Relaxed structures: FeCu2Al4

Films of FeCu2Al4 were cut with (0001), (11-20) or (10-11) faces. Each has the bulk's composition, and bare surfaces. Indices refer to the conventional cell of the ordered crystal (R-3m). The in-plane lattice was held at the bulk's, and all atoms relaxed.

FeCu2Al4 (R-3m), relaxed in PBEsol (GPAW):
{"group": "R-3m", "cell": {"a": 4.091, "c": 19.747}, "sites": [["Al", "6c", 0, 0, 0.1271], ["Al", "6c", 0, 0, 0.3747], ["Cu", "6c", 0, 0, 0.2514], ["Fe", "3a", 0, 0, 0]]}

The (0001) surface of FeCu2Al4 (R-3m), 13.2 Å film, spin-polarized, relaxed in r2SCAN (VASP):
14
Lattice="4.0795 0 0 -2.0398 3.533 0 0 0 24.6032" pbc="T T F"
Al 2.04 1.178 6.545
Cu 0 0 7.287
Al 0 2.355 8.104
Fe 2.04 1.178 9.043
Al 0 0 9.787
Cu 0 2.355 10.616
Al 2.04 1.178 11.523
Al 0 2.355 13.08
Cu 2.04 1.178 13.987
Al 0 0 14.816
Fe 0 2.355 15.56
Al 2.04 1.178 16.5
Cu 0 0 17.316
Al 0 2.355 18.058

The (0001) surface of FeCu2Al4 (R-3m), 13.2 Å film, spin-polarized, relaxed in PBEsol (GPAW):
14
Lattice="4.0911 0 0 -2.0456 3.543 0 0 0 24.6032" pbc="T T F"
Al 2.046 1.181 6.552
Cu 0 0 7.311
Al 0 2.362 8.128
Fe 2.046 1.181 9.05
Al 0 0 9.793
Cu 0 2.362 10.613
Al 2.046 1.181 11.526
Al 0 2.362 13.077
Cu 2.046 1.181 13.99
Al 0 0 14.81
Fe 0 2.362 15.553
Al 2.046 1.181 16.475
Cu 0 0 17.293
Al 0 2.362 18.051

The (11-20) surface of FeCu2Al4 (R-3m), 10.2 Å film, spin-polarized, relaxed in r2SCAN (VASP):
35
Lattice="6.9875 0.005 0 -2.3865 6.6507 0 0 0 21.1823" pbc="T T F"
Al 5.793 0.828 6.43
Al 3.455 2.486 6.432
Al 1.147 4.17 6.432
Al -1.192 5.827 6.43
Cu 1.103 1.699 6.481
Fe -1.193 3.325 6.519
Cu 3.498 4.956 6.481
Al 2.359 0.852 8.466
Cu 4.677 1.671 8.546
Al 0.023 2.498 8.549
Al 4.578 4.158 8.549
Cu -0.076 4.985 8.546
Al 2.242 5.803 8.466
Fe 0 0 8.555
Al 5.802 0.829 10.591
Cu 1.149 1.654 10.591
Al 3.436 2.478 10.591
Fe -1.193 3.325 10.591
Al 1.165 4.178 10.591
Cu 3.452 5.002 10.591
Al -1.201 5.826 10.591
Fe 0 0 12.627
Cu 4.677 1.671 12.637
Al 0.023 2.498 12.633
Al 4.578 4.158 12.633
Cu -0.076 4.985 12.637
Al 2.359 0.852 12.716
Al 2.242 5.803 12.716
Cu 1.103 1.699 14.701
Fe -1.193 3.325 14.664
Cu 3.498 4.956 14.701
Al 5.793 0.828 14.752
Al 3.455 2.486 14.751
Al 1.147 4.17 14.751
Al -1.192 5.827 14.752

The (11-20) surface of FeCu2Al4 (R-3m), 10.2 Å film, spin-polarized, relaxed in PBEsol (GPAW):
35
Lattice="6.9934 0 0 -2.3933 6.6696 0 0 0 21.1823" pbc="T T F"
Al 5.806 0.854 6.434
Al 3.465 2.501 6.427
Al 1.135 4.169 6.427
Al -1.206 5.816 6.434
Cu 1.109 1.692 6.498
Cu 3.491 4.978 6.498
Fe -1.197 3.335 6.578
Al 2.357 0.856 8.475
Al -0.014 2.505 8.541
Al 4.614 4.165 8.541
Al 2.243 5.813 8.475
Fe 0 0 8.566
Cu 4.688 1.666 8.561
Cu -0.088 5.004 8.561
Al 5.825 0.824 10.591
Cu 1.128 1.66 10.591
Al 3.436 2.475 10.591
Fe -1.197 3.335 10.591
Al 1.164 4.195 10.591
Cu 3.472 5.01 10.591
Al -1.225 5.846 10.591
Fe 0 0 12.616
Cu 4.688 1.666 12.621
Al -0.014 2.505 12.642
Al 4.614 4.165 12.642
Cu -0.088 5.004 12.621
Al 2.357 0.856 12.707
Al 2.243 5.813 12.707
Fe -1.197 3.335 14.604
Al 5.806 0.854 14.748
Cu 1.109 1.692 14.684
Cu 3.491 4.978 14.684
Al -1.206 5.816 14.748
Al 3.465 2.501 14.755
Al 1.135 4.169 14.755

The (10-11) surface of FeCu2Al4 (R-3m), 10.5 Å film, relaxed in r2SCAN (VASP):
21
Lattice="6.9875 0.0043 0 -1.1933 3.9011 0 0 0 22.5878" pbc="T T F"
Al 4.66 3.559 6.633
Cu 1.108 0.339 7.011
Al 3.436 1.051 7.375
Fe 5.74 1.756 7.765
Al 1.132 2.479 8.104
Cu 3.443 3.186 8.742
Al 5.741 3.889 9.137
Al 4.645 1.421 9.981
Cu -0.063 2.114 10.41
Al 2.236 2.817 10.85
Fe 4.598 3.54 11.294
Al 1.167 0.357 11.738
Cu 3.465 1.06 12.178
Al 5.745 1.757 12.607
Al 3.456 3.19 13.451
Cu 5.754 3.893 13.846
Al 2.27 0.694 14.484
Fe 4.65 1.422 14.822
Al -0.033 2.123 15.213
Cu 2.295 2.835 15.577
Al 4.537 3.521 15.955

The (10-11) surface of FeCu2Al4 (R-3m), 10.5 Å film, relaxed in PBEsol (GPAW):
21
Lattice="6.9934 0 0 -1.1966 3.9122 0 0 0 22.5878" pbc="T T F"
Al 4.664 3.566 6.605
Cu 1.115 0.341 6.991
Al 3.442 1.053 7.348
Fe 5.753 1.76 7.761
Al 1.141 2.488 8.098
Cu 3.448 3.194 8.732
Al 5.756 3.9 9.131
Al 4.638 1.419 9.976
Cu -0.066 2.119 10.405
Al 2.231 2.821 10.847
Fe 4.6 3.546 11.294
Al 1.173 0.359 11.741
Cu 3.47 1.061 12.182
Al 5.759 1.761 12.612
Al 3.444 3.192 13.457
Cu 5.752 3.899 13.856
Al 2.263 0.692 14.49
Fe 4.644 1.42 14.827
Al -0.039 2.127 15.24
Cu 2.289 2.839 15.597
Al 4.536 3.527 15.983
